Relaxed point defects in RuNbO4 (I41md)

Each is one defect in a periodic cell, named by the atoms that it adds and removes. Nearby atoms may have rearranged, and its site needn't be the most stable one. Unless it was free, the lattice is the bulk crystal's, which may come from another functional.

One O vacancy (Nb12O47Ru12, net moment 12 μB), relaxed in r2SCAN:
71
Lattice="-6.7929 6.7929 0 6.7929 6.7929 0 -3.3964 -3.3964 -8.7164" pbc="T T T"
O -8.254 3.368 -8.681
O -5.285 3.4 -8.679
Ru -3.295 3.398 -8.696
O -1.29 3.397 -8.675
O 1.344 3.356 -8.68
Ru 3.348 3.37 -8.704
Nb -6.767 3.388 -7.456
Ru -3.375 -0.054 -7.324
O 0.006 1.34 -7.257
O -6.741 1.371 -7.29
O -3.365 1.918 -7.267
O -3.357 4.849 -7.272
O -6.786 5.4 -7.298
O 0.034 5.429 -7.265
O -3.387 8.716 -7.263
O -3.383 -1.991 -7.25
Nb 0.035 3.377 -7.161
Ru -3.372 6.776 -7.234
Nb -3.465 3.407 -6.052
Nb -3.277 10.084 -6.003
O -1.47 3.381 -5.86
O -5.415 3.388 -5.835
O 1.523 3.454 -5.808
Ru -6.841 6.741 -5.764
O -4.86 6.762 -5.794
O -1.887 6.814 -5.792
Ru 0.095 6.796 -5.763
O -1.334 10.202 -5.802
O -2.084 -0.128 -5.724
O 2.126 6.71 -5.729
Nb -3.374 6.737 -4.569
Ru 0.004 3.388 -4.461
O -0.011 1.425 -4.364
O -3.36 2.134 -4.362
O -3.359 4.773 -4.408
O -0.005 5.33 -4.364
O -3.409 8.793 -4.449
O -6.75 5.33 -4.3
O 0.063 8.22 -4.296
Ru 0.038 10.18 -4.303
Nb -3.37 0.283 -4.246
Nb -0.087 6.745 -3.054
Nb -6.656 6.804 -3.053
O -1.933 -0.08 -2.991
Ru 3.313 3.386 -2.977
O 1.984 6.684 -2.997
O -5.283 3.422 -2.86
O -1.301 3.414 -2.877
O 1.325 3.373 -2.911
O -4.698 6.802 -2.934
O -2.044 6.789 -2.94
O -1.479 10.181 -2.919
Ru -3.307 3.46 -2.834
Nb -0.006 10.179 -1.669
O -0.011 1.338 -1.482
O 3.389 4.808 -1.48
O 0.045 5.427 -1.467
Ru 3.418 6.774 -1.524
O 0.056 8.147 -1.52
O -0.001 12.201 -1.517
Nb 0.017 3.388 -1.357
O -3.358 4.847 -1.371
Ru -3.369 6.794 -1.384
O -3.358 8.733 -1.355
O 3.434 8.744 -1.449
Nb 3.315 10.148 -0.125
Nb -3.285 10.205 -0.148
O -1.436 3.367 -0.045
O 1.482 3.376 -0.042
O -1.312 10.188 -0.04
O 1.355 10.178 -0.045
